Relaxed structures from a DFT study of interstitial H near the interface of monoclinic ZrO2(001) on amorphous SiO2

They can include metastable forms and reference structures, such as a clean host or a free molecule. Learned potentials proposed many of the starting structures, and made any amorphous part.

A periodic cell (HO178Si39Zr50, charge +1), relaxed in r2SCAN:
268
Lattice="11.5549 0 0 0.1303 11.6515 0 0 0 26.6745" pbc="T T T"
O 10.606 1.866 0.119
O 0.56 4.127 0.06
O 2.927 8.705 0.116
O 8.038 8.919 0.116
O 3.492 11.422 0.075
O 1.192 6.814 0.214
O 6.242 4.186 0.311
O 2.823 2.302 0.499
O 9.76 5.369 0.543
O 0.624 9.397 0.507
O 7.531 0.283 0.623
Zr 5.763 11.498 0.651
O 5.495 7.066 0.811
Zr 3.562 6.82 1.019
Zr 10.11 9.088 0.991
Zr 0.821 2.261 1.242
Zr 7.854 4.532 1.244
Zr 9.218 0.797 1.41
Zr 4.792 3.209 1.369
Zr 0.159 5.64 1.591
Zr 2.457 10.19 1.561
Zr 6.893 8.057 1.677
O 1.232 0.33 1.805
O 8.407 2.722 1.84
O 3.688 4.912 1.792
O 5.938 9.824 1.91
O 10.771 7.435 2.05
O 5.53 1.475 2.365
O 10.226 10.793 2.434
O 7.828 6.224 2.483
O 0.934 3.824 2.564
O 3.339 8.455 2.611
O 10.928 1.766 2.767
O 6.372 4.056 2.848
O 1.77 6.332 2.817
O 8.714 8.74 2.755
O 3.916 11.061 2.811
O 3.561 2.859 3.245
O 8.203 0.564 3.307
O 10.421 5.166 3.25
O 1.262 9.817 3.284
O 5.957 7.653 3.531
Zr 0.232 0.009 3.687
Zr 7.22 2.324 3.715
Zr 2.676 4.65 3.727
Zr 9.598 7.038 3.747
Zr 4.908 9.437 3.783
Zr 4.025 1.07 4.043
Zr 1.811 8.014 4.148
Zr 8.763 10.401 4.121
Zr 10.961 3.393 4.17
Zr 6.397 5.744 4.185
O 1.975 0.773 4.461
O 4.388 5.43 4.519
O 6.746 10.103 4.519
O 8.949 3.049 4.562
O 11.351 7.595 4.63
O 5.918 1.332 5.072
O 1.322 3.668 5.132
O 10.644 10.644 5.096
O 8.295 5.984 5.155
O 3.691 8.317 5.208
O 11.257 1.479 5.372
O 6.679 3.809 5.431
O 2.11 6.128 5.447
O 9.062 8.457 5.438
O 4.448 10.807 5.408
O 3.635 2.087 5.942
O 1.395 9.086 5.945
O 10.592 4.452 5.993
O 8.366 11.429 5.98
O 6.025 6.663 6.107
Zr 1.62 1.753 6.321
Zr 8.563 4.096 6.393
Zr 3.984 6.415 6.419
Zr 10.969 8.701 6.399
Zr 6.363 11.049 6.356
Zr 5.377 2.763 6.749
Zr 10.001 0.43 6.754
Zr 0.792 5.127 6.801
Zr 7.777 7.42 6.832
Zr 3.158 9.731 6.789
O 2.213 11.55 7.121
O 9.102 2.28 7.232
O 4.424 4.565 7.186
O 6.818 9.218 7.195
O 11.454 6.943 7.324
O 6.275 1.064 7.727
O 10.983 10.379 7.717
O 1.657 3.415 7.75
O 8.655 5.725 7.824
O 4.061 8.033 7.84
O 0.131 1.304 7.964
O 7.1 3.657 8.043
O 4.853 10.597 8.027
O 2.491 5.978 8.08
O 9.457 8.272 8.139
O 2.007 9.353 8.549
O 8.916 0.089 8.63
O 4.307 2.43 8.613
O 11.224 4.773 8.672
O 6.739 7.115 8.766
Zr 1.109 11.191 8.92
Zr 7.982 1.897 8.974
Zr 3.367 4.248 9.003
Zr 5.741 8.896 9.05
Zr 10.336 6.596 9.149
Zr 4.758 0.586 9.361
Zr 0.131 2.94 9.372
Zr 7.182 5.263 9.468
Zr 2.564 7.617 9.494
Zr 9.473 9.921 9.461
O 2.745 0.192 9.786
O 5.167 4.939 9.887
O 7.473 9.641 9.859
O 9.721 2.399 10.016
O 0.558 7.185 10.049
O 6.66 0.834 10.347
O 2.021 3.175 10.336
O 11.358 10.221 10.329
O 0.446 1.034 10.483
O 9.046 5.454 10.467
O 4.463 7.804 10.483
O 7.411 3.331 10.597
O 2.878 5.617 10.66
O 5.172 10.286 10.671
O 9.818 8.027 10.879
O 4.361 1.577 11.178
O 2.178 8.948 11.153
O 11.339 3.904 11.302
O 9.106 10.967 11.364
Zr 2.308 1.337 11.498
O 6.788 6.176 11.595
Zr 9.286 3.707 11.675
Zr 4.784 5.937 11.682
Zr 0.186 8.345 11.782
Zr 7.121 10.555 11.756
Zr 10.722 0.202 11.858
Zr 6.201 2.22 11.872
Zr 1.56 4.644 12.065
Zr 3.881 9.462 12.073
O 5.085 3.9 12.52
Zr 8.474 7.1 12.497
O 7.535 8.829 12.52
O 1.537 6.912 12.578
O 2.842 11.204 12.564
O 2.607 2.957 12.886
O 0.14 10.229 12.863
O 7.285 0.715 12.999
O 0.81 0.859 12.97
O 9.726 1.723 12.963
O 7.694 3.133 13.124
O 4.093 7.66 13.08
O 9.481 5.059 13.16
O 5.428 10.689 13.201
O 3.321 5.369 13.297
O 10.625 7.217 13.293
Si 4.048 3.213 13.599
Si 2.762 6.854 13.648
Si 1.486 10.998 13.573
O 4.835 1.694 13.696
O 0.496 4.875 13.697
Si 8.306 1.768 13.774
Si 10.719 5.703 14.021
O 2.142 9.4 13.957
Si 5.054 0.16 14.349
O 8.125 6.949 14.469
O 3.986 3.659 15.104
O 10.229 11.125 15.08
O 2.291 7.203 15.163
O 3.907 11.358 15.177
O 1.409 11.48 15.176
H 10.739 0.165 15.29
O 8.208 1.794 15.394
Si 1.715 8.712 15.402
O 6.177 0.296 15.482
O 10.558 5.497 15.615
O 0.122 8.837 15.608
O 9.06 8.986 15.83
Si 8.235 7.592 15.939
Si 10.418 9.802 16.028
Si 2.669 11.12 16.156
Si 6.905 1.443 16.35
O 6.768 7.875 16.523
O 5.989 2.775 16.569
Si 4.596 3.626 16.587
O 2.495 9.548 16.551
O 4.753 5.178 16.984
O 8.94 6.698 17.114
Si 10.303 5.84 17.177
O 2.71 0.343 17.46
O 3.451 2.925 17.471
O 10.64 10.299 17.543
O 11.571 6.711 17.708
O 4.544 7.787 17.709
O 7.222 0.794 17.791
Si 6.055 8.398 17.863
O 6.328 9.992 17.918
Si 4.132 6.243 18.047
O 10.16 4.602 18.249
O 2.538 6.088 18.16
Si 2.914 1.684 18.332
Si 7.126 11.138 18.758
O 1.455 2.002 18.907
Si 1.13 6.448 18.861
Si 10.251 10.671 19.067
O 8.628 10.719 19.234
O 6.597 7.816 19.288
O 10.852 0.42 19.425
O 4.04 1.418 19.431
O 4.847 5.841 19.44
O 1.312 7.784 19.729
Si 10.766 4.393 19.776
O 0.605 5.229 19.794
Si 0.338 1.53 19.981
O 10.874 9.53 20.034
O 6.144 11.425 20.018
O 11.015 2.861 20.216
Si 6.093 6.559 20.174
O 7.33 5.551 20.363
O 1.875 10.202 20.518
Si 4.864 0.741 20.634
Si 0.757 9.016 20.586
O 9.77 4.954 20.921
O 1.157 0.969 21.284
O 5.727 1.878 21.375
O 3.71 0.03 21.564
Si 8.305 5.068 21.561
O 5.511 6.955 21.643
Si 2.24 11.331 21.638
O 7.723 3.631 22.113
O 5.221 4.323 22.067
O 0.585 8.584 22.139
Si 6.206 3.067 22.337
Si 5.07 5.809 22.701
O 8.313 6.206 22.741
O 1.797 10.698 23.09
O 3.578 5.931 23.247
Si 0.814 9.435 23.492
O 6.028 2.451 23.838
O 6.05 5.902 23.988
Si 7.466 6.646 24.065
O 10.947 9.93 24.062
O 7.233 8.222 24.316
O 10.222 0.715 24.412
O 1.739 4.691 24.427
O 11.34 3.01 24.484
O 3.539 1.441 24.627
O 8.418 10.473 24.556
Si 3.246 5.191 24.656
O 1.402 8.483 24.66
O 10.826 5.543 24.822
Si 4.831 2.43 24.907
Si 9.936 10.865 24.879
O 4.189 3.904 24.984
Si 0.351 4.388 25.124
Si 11.199 1.632 25.271
Si 7.399 9.477 25.34
O 8.251 6.07 25.372
O 1.142 1.074 25.726
Si 9.797 6.265 25.834
O 6.061 10.269 25.758
O 3.471 6.193 25.852
Si 2.779 1.096 26.02
O 10.24 7.779 26.073
Si 1.426 8.295 26.258
O 5.289 1.843 26.371
O 10.077 10.866 26.503

A periodic cell (HO178Si39Zr50, charge +1), relaxed in HSE06:
268
Lattice="11.5549 0 0 0.1303 11.6515 0 0 0 26.6745" pbc="T T T"
O 0.55 4.133 0.104
O 8.031 8.91 0.133
O 3.498 11.435 0.121
O 10.609 1.862 0.165
O 2.915 8.715 0.159
O 1.192 6.825 0.252
O 6.255 4.184 0.361
O 2.827 2.316 0.55
O 0.616 9.401 0.55
O 9.738 5.374 0.56
O 7.534 0.291 0.663
Zr 5.781 11.502 0.659
O 5.475 7.093 0.857
Zr 3.552 6.832 1.047
Zr 10.104 9.091 1.012
Zr 0.821 2.267 1.277
Zr 7.851 4.531 1.292
Zr 9.214 0.807 1.449
Zr 4.795 3.22 1.41
Zr 0.149 5.652 1.62
Zr 2.454 10.201 1.599
Zr 6.881 8.073 1.701
O 1.233 0.34 1.838
O 3.697 4.926 1.828
O 8.403 2.723 1.873
O 5.926 9.835 1.924
O 10.752 7.434 2.068
O 5.522 1.493 2.393
O 7.814 6.238 2.504
O 10.216 10.807 2.458
O 0.927 3.837 2.59
O 3.327 8.469 2.641
O 10.938 1.775 2.791
O 1.764 6.339 2.835
O 8.714 8.751 2.767
O 6.383 4.062 2.882
O 3.907 11.063 2.85
O 8.209 0.577 3.337
O 3.568 2.876 3.274
O 10.423 5.179 3.271
O 1.265 9.834 3.311
O 5.959 7.671 3.55
Zr 0.233 0.018 3.704
Zr 7.22 2.331 3.738
Zr 2.676 4.662 3.738
Zr 9.594 7.048 3.758
Zr 4.905 9.447 3.798
Zr 4.02 1.081 4.061
Zr 8.759 10.411 4.137
Zr 10.961 3.403 4.191
Zr 6.39 5.761 4.203
Zr 1.807 8.024 4.167
O 1.972 0.793 4.474
O 4.386 5.446 4.531
O 6.744 10.122 4.526
O 8.95 3.069 4.57
O 11.345 7.618 4.633
O 5.91 1.345 5.082
O 1.316 3.68 5.146
O 10.636 10.659 5.106
O 8.285 5.997 5.164
O 3.682 8.331 5.22
O 11.261 1.483 5.379
O 6.685 3.809 5.442
O 9.066 8.458 5.443
O 4.457 10.806 5.42
O 2.114 6.132 5.45
O 3.635 2.084 5.955
O 10.593 4.452 6.002
O 1.394 9.08 5.958
O 8.367 11.423 5.991
O 6.023 6.668 6.112
Zr 1.62 1.761 6.321
Zr 8.564 4.103 6.391
Zr 3.984 6.422 6.417
Zr 10.969 8.707 6.398
Zr 6.365 11.055 6.356
Zr 9.999 0.437 6.757
Zr 5.375 2.771 6.752
Zr 0.792 5.133 6.806
Zr 7.774 7.427 6.835
Zr 3.157 9.74 6.793
O 2.205 11.553 7.114
O 9.087 2.277 7.215
O 4.418 4.57 7.181
O 6.812 9.22 7.188
O 11.445 6.944 7.312
O 6.269 1.075 7.721
O 10.982 10.388 7.714
O 1.656 3.425 7.752
O 8.649 5.736 7.817
O 4.055 8.044 7.834
O 0.138 1.313 7.955
O 7.112 3.665 8.035
O 4.863 10.604 8.023
O 2.5 5.984 8.069
O 9.466 8.279 8.132
O 2.021 9.372 8.549
O 8.929 0.102 8.625
O 4.318 2.444 8.609
O 11.238 4.785 8.664
O 6.745 7.124 8.754
Zr 1.111 11.203 8.902
Zr 7.986 1.905 8.955
Zr 3.371 4.255 8.987
Zr 5.748 8.901 9.031
Zr 10.341 6.601 9.13
Zr 4.759 0.597 9.348
Zr 0.138 2.95 9.365
Zr 9.477 9.932 9.448
Zr 7.186 5.271 9.454
Zr 2.565 7.626 9.476
O 2.746 0.213 9.764
O 7.479 9.654 9.837
O 5.172 4.955 9.865
O 9.724 2.433 9.977
O 0.562 7.2 10.024
O 6.657 0.851 10.326
O 2.025 3.18 10.328
O 11.359 10.236 10.312
O 9.046 5.454 10.44
O 0.451 1.041 10.466
O 4.46 7.812 10.457
O 7.418 3.336 10.572
O 2.884 5.616 10.637
O 5.184 10.28 10.65
O 9.835 8.023 10.857
O 2.183 8.931 11.136
O 4.367 1.575 11.157
O 11.346 3.907 11.277
O 9.114 10.97 11.338
Zr 2.318 1.337 11.475
Zr 9.295 3.714 11.636
Zr 4.79 5.943 11.645
O 6.789 6.191 11.571
Zr 7.133 10.555 11.726
Zr 10.74 0.184 11.833
Zr 6.207 2.227 11.845
Zr 0.191 8.334 11.755
Zr 1.571 4.64 12.042
Zr 3.884 9.46 12.036
O 5.096 3.907 12.484
Zr 8.472 7.108 12.485
O 7.558 8.84 12.488
O 2.844 11.191 12.52
O 1.534 6.904 12.554
O 0.146 10.221 12.84
O 0.825 0.844 12.936
O 9.73 1.693 12.929
O 2.621 2.958 12.861
O 7.278 0.718 12.963
O 4.095 7.658 13.034
O 7.717 3.122 13.075
O 9.477 5.064 13.122
O 5.434 10.69 13.164
O 3.328 5.369 13.255
O 10.622 7.211 13.265
Si 1.498 10.986 13.541
Si 4.062 3.225 13.567
Si 2.77 6.854 13.608
O 4.859 1.709 13.657
Si 8.313 1.758 13.736
O 0.493 4.87 13.655
O 2.155 9.395 13.924
Si 10.717 5.694 13.986
Si 5.069 0.17 14.302
O 8.109 6.953 14.443
O 4.02 3.671 15.072
O 2.321 7.205 15.125
O 10.258 11.091 15.149
O 3.908 11.4 15.121
O 1.421 11.465 15.145
H 10.805 0.1 15.327
O 6.179 0.294 15.447
O 8.201 1.791 15.353
Si 1.75 8.712 15.374
O 10.563 5.474 15.578
O 0.167 8.823 15.622
O 9.101 8.925 15.834
Si 8.236 7.559 15.926
Si 10.445 9.751 16.062
Si 2.693 11.123 16.113
Si 6.907 1.435 16.32
O 6.783 7.873 16.527
O 2.554 9.549 16.501
O 5.988 2.762 16.558
Si 4.595 3.611 16.568
O 4.727 5.154 16.997
Si 10.294 5.789 17.144
O 8.919 6.624 17.077
O 2.73 0.324 17.431
O 3.44 2.894 17.422
O 10.643 10.197 17.593
O 11.546 6.668 17.692
O 4.549 7.763 17.699
O 7.224 0.771 17.753
Si 6.055 8.379 17.864
O 6.32 9.973 17.933
Si 4.113 6.231 18.05
O 10.157 4.551 18.215
O 2.517 6.104 18.171
Si 2.907 1.667 18.303
Si 7.118 11.136 18.743
O 1.441 1.964 18.868
Si 1.094 6.428 18.858
Si 10.235 10.642 19.089
O 8.614 10.719 19.233
O 6.583 7.791 19.29
O 10.841 0.397 19.397
O 4.019 1.429 19.421
O 4.818 5.832 19.445
Si 10.744 4.356 19.749
O 1.231 7.756 19.742
O 0.577 5.199 19.779
Si 0.331 1.5 19.951
O 6.136 11.455 19.994
O 10.838 9.537 20.108
O 11.013 2.831 20.192
Si 6.065 6.543 20.177
O 7.293 5.527 20.364
O 1.859 10.153 20.528
Si 4.843 0.746 20.619
Si 0.721 8.99 20.62
O 9.732 4.909 20.882
O 1.15 0.934 21.249
O 5.684 1.878 21.39
O 3.695 0.006 21.531
Si 8.281 5.046 21.548
O 5.484 6.944 21.642
Si 2.23 11.302 21.622
O 7.696 3.618 22.117
O 5.202 4.32 22.098
O 0.577 8.563 22.177
Si 6.181 3.058 22.351
Si 5.061 5.811 22.718
O 8.308 6.198 22.713
O 1.793 10.69 23.082
O 3.579 5.935 23.288
Si 0.814 9.435 23.514
O 6.011 2.439 23.852
O 6.061 5.925 23.984
Si 7.483 6.657 24.045
O 10.953 9.944 24.082
O 7.251 8.232 24.313
O 10.235 0.72 24.457
O 11.336 3.018 24.532
O 1.753 4.675 24.477
O 8.427 10.476 24.578
O 3.532 1.454 24.674
Si 3.254 5.192 24.694
O 1.4 8.508 24.701
Si 4.829 2.434 24.938
O 10.851 5.557 24.86
Si 9.941 10.869 24.907
O 4.206 3.913 25.018
Si 0.359 4.392 25.166
Si 11.202 1.641 25.318
O 8.275 6.082 25.34
Si 7.408 9.475 25.354
O 1.149 1.103 25.784
O 6.078 10.279 25.776
O 3.468 6.19 25.894
Si 9.798 6.27 25.854
Si 2.789 1.113 26.074
O 10.241 7.781 26.113
Si 1.417 8.307 26.297
O 5.285 1.851 26.404
O 10.069 10.859 26.531

A periodic cell (HO178Si39Zr50, net moment 1 μB), relaxed in HSE06:
268
Lattice="11.5549 0 0 0.1303 11.6515 0 0 0 26.6745" pbc="T T T"
O 0.55 4.137 0.095
O 2.893 8.725 0.133
O 8.018 8.911 0.124
O 3.487 11.435 0.106
O 10.605 1.863 0.153
O 1.186 6.822 0.239
O 6.237 4.197 0.352
O 2.803 2.314 0.544
O 0.595 9.399 0.537
O 9.731 5.366 0.56
O 7.513 0.285 0.662
Zr 5.757 11.5 0.681
O 5.464 7.094 0.831
Zr 3.541 6.839 1.019
Zr 10.085 9.092 1.01
Zr 0.807 2.266 1.278
Zr 7.834 4.529 1.285
Zr 9.197 0.806 1.444
Zr 4.784 3.231 1.428
Zr 0.139 5.652 1.624
Zr 2.436 10.202 1.588
Zr 6.867 8.063 1.699
O 1.213 0.337 1.821
O 3.669 4.936 1.799
O 8.385 2.72 1.852
O 5.914 9.825 1.909
O 10.735 7.432 2.052
O 5.506 1.486 2.396
O 10.199 10.8 2.441
O 7.799 6.23 2.5
O 0.912 3.832 2.586
O 3.309 8.463 2.612
O 10.921 1.771 2.788
O 1.741 6.338 2.833
O 8.697 8.744 2.75
O 3.9 11.065 2.817
O 6.362 4.056 2.868
O 8.201 0.581 3.326
O 3.562 2.888 3.268
O 10.419 5.183 3.271
O 1.258 9.839 3.304
O 5.942 7.668 3.534
Zr 0.22 0.021 3.705
Zr 7.208 2.329 3.737
Zr 2.654 4.668 3.744
Zr 9.577 7.048 3.757
Zr 4.884 9.446 3.785
Zr 4.005 1.081 4.057
Zr 8.742 10.405 4.13
Zr 10.947 3.402 4.199
Zr 6.375 5.757 4.208
Zr 1.79 8.023 4.165
O 1.956 0.804 4.451
O 8.934 3.082 4.544
O 4.369 5.447 4.511
O 6.719 10.129 4.495
O 11.328 7.625 4.61
O 5.897 1.349 5.069
O 1.307 3.687 5.144
O 10.621 10.667 5.084
O 8.276 5.999 5.165
O 3.664 8.341 5.196
O 11.255 1.49 5.386
O 6.671 3.817 5.422
O 2.099 6.134 5.447
O 9.047 8.459 5.416
O 4.432 10.818 5.386
O 3.619 2.079 5.941
O 10.578 4.43 6.008
O 1.373 9.063 5.954
O 8.347 11.402 5.967
O 6.004 6.662 6.092
Zr 1.609 1.759 6.332
Zr 6.34 11.057 6.339
Zr 8.545 4.089 6.398
Zr 3.964 6.42 6.418
Zr 10.945 8.694 6.395
Zr 9.972 0.435 6.75
Zr 5.358 2.787 6.746
Zr 0.775 5.122 6.825
Zr 7.761 7.415 6.837
Zr 3.133 9.75 6.781
O 6.783 9.206 7.139
O 2.162 11.549 7.081
O 9.022 2.249 7.155
O 4.402 4.582 7.17
O 11.41 6.921 7.28
O 6.239 1.076 7.695
O 10.953 10.378 7.689
O 1.65 3.406 7.755
O 8.638 5.711 7.838
O 4.023 8.044 7.802
O 0.119 1.304 7.998
O 7.084 3.664 8.018
O 4.839 10.609 7.971
O 2.482 5.973 8.075
O 9.441 8.26 8.085
O 2.02 9.393 8.546
O 8.887 0.1 8.57
O 4.309 2.473 8.577
O 11.247 4.77 8.676
O 6.715 7.113 8.726
Zr 1.097 11.22 8.928
Zr 7.952 1.896 8.954
Zr 3.361 4.262 9.015
Zr 5.718 8.89 8.983
Zr 10.304 6.572 9.135
Zr 4.734 0.624 9.319
Zr 0.184 2.941 9.408
Zr 9.458 9.931 9.393
Zr 7.175 5.262 9.486
Zr 2.512 7.632 9.475
O 2.724 0.268 9.699
O 9.717 2.532 9.814
O 7.462 9.614 9.775
O 5.126 4.992 9.891
O 0.53 7.178 9.955
O 6.629 0.824 10.293
O 2.054 3.208 10.346
O 11.344 10.22 10.251
O 4.43 7.821 10.426
O 7.298 3.396 10.533
O 9.005 5.489 10.538
O 0.462 0.997 10.616
O 5.192 10.306 10.557
O 2.837 5.649 10.679
O 9.774 8.006 10.781
O 4.367 1.621 11.109
O 2.118 8.903 11.148
O 9.045 11.042 11.19
O 11.354 3.877 11.308
Zr 2.347 1.211 11.572
Zr 9.249 3.509 11.569
O 6.727 6.221 11.602
Zr 7.114 10.572 11.636
Zr 4.73 5.972 11.671
Zr 0.131 8.308 11.739
Zr 6.214 2.221 11.827
Zr 3.876 9.535 11.929
Zr 10.844 11.592 11.911
Zr 1.566 4.601 12.053
Zr 8.446 7.144 12.378
O 7.601 8.858 12.431
O 3.041 11.219 12.359
O 5.051 3.879 12.538
O 1.446 6.943 12.652
O 11.072 9.863 12.757
O 7.247 0.664 12.949
O 9.707 1.592 12.931
O 2.582 2.901 12.897
O 4.008 7.776 13.043
O 10.52 6.954 13.145
O 5.492 10.6 13.128
O 0.692 0.595 13.233
O 7.67 3.089 13.174
O 3.299 5.447 13.304
O 9.421 4.763 13.403
O 4.806 1.597 13.648
Si 4.047 3.105 13.575
Si 2.729 6.934 13.629
Si 8.293 1.675 13.717
O 0.501 4.777 13.707
H 8.705 4.495 13.996
Si 10.745 5.594 14.046
Si 5.053 0.052 14.271
O 1.605 9.869 14.321
O 8.171 6.934 14.413
Si 0.831 11.327 14.546
O 3.965 3.56 15.081
O 2.325 7.446 15.116
O 10.882 11.043 15.13
O 3.928 11.157 15.092
O 8.209 1.663 15.346
O 6.136 0.235 15.446
O 10.592 5.442 15.643
Si 1.651 8.843 15.589
O 9.098 9.097 15.614
O 1.504 0.34 15.805
Si 8.324 7.672 15.829
O 0.112 8.692 16.044
Si 10.464 9.796 16.087
Si 6.894 1.363 16.3
Si 2.933 11.177 16.345
O 6.006 2.721 16.519
Si 4.61 3.57 16.545
O 6.877 7.907 16.492
O 2.524 9.637 16.71
O 4.759 5.136 16.899
O 9.111 6.878 17.038
Si 10.375 5.891 17.183
O 3.502 2.917 17.51
O 3.433 0.271 17.616
O 10.311 10.351 17.579
O 0.156 6.631 17.702
O 4.658 7.71 17.706
O 7.216 0.732 17.751
Si 6.161 8.334 17.861
Si 4.227 6.173 18.029
O 6.382 9.924 17.991
O 10.138 4.701 18.293
O 2.641 6.077 18.256
Si 3.088 1.649 18.401
O 1.519 1.658 18.747
Si 7.086 11.144 18.79
Si 1.21 6.427 18.903
Si 10.144 10.675 19.139
O 6.718 7.697 19.257
O 5.002 5.699 19.361
O 8.544 10.786 19.429
O 10.812 0.384 19.479
O 4.016 1.715 19.704
Si 10.814 4.39 19.77
O 0.647 5.228 19.834
O 1.311 7.777 19.76
Si 0.391 1.452 19.894
O 11.156 2.845 20.037
O 10.842 9.497 20.012
O 6.016 11.486 19.951
Si 6.19 6.453 20.142
O 7.425 5.46 20.393
O 1.836 10.197 20.528
Si 0.724 9.01 20.594
Si 4.848 0.796 20.729
O 9.842 4.828 20.99
O 1.179 0.977 21.25
O 3.693 0.002 21.585
O 5.825 1.763 21.563
Si 8.376 5.009 21.618
O 5.53 6.863 21.574
Si 2.222 11.325 21.641
O 5.27 4.254 22.096
O 7.777 3.598 22.214
O 0.542 8.595 22.151
Si 6.266 3.027 22.444
Si 5.096 5.759 22.679
O 8.36 6.198 22.744
O 1.76 10.703 23.088
O 3.606 5.886 23.229
Si 0.778 9.446 23.504
O 6.07 2.487 23.965
O 6.079 5.917 23.952
Si 7.492 6.662 24.053
O 10.914 9.951 24.062
O 7.243 8.235 24.31
O 10.219 0.73 24.448
O 11.35 3.018 24.522
O 1.741 4.713 24.458
O 8.399 10.489 24.571
O 3.548 1.47 24.68
Si 3.251 5.212 24.668
O 1.362 8.509 24.683
O 10.828 5.546 24.855
Si 9.914 10.881 24.901
Si 4.831 2.459 24.983
O 4.186 3.93 25.027
Si 0.357 4.399 25.161
Si 11.2 1.641 25.309
O 8.258 6.084 25.36
Si 7.387 9.484 25.356
O 1.145 1.089 25.754
O 3.467 6.245 25.836
O 6.057 10.282 25.777
Si 9.79 6.266 25.859
Si 2.78 1.115 26.067
O 10.231 7.778 26.1
Si 1.395 8.307 26.284
O 5.262 1.864 26.445
O 10.051 10.863 26.519
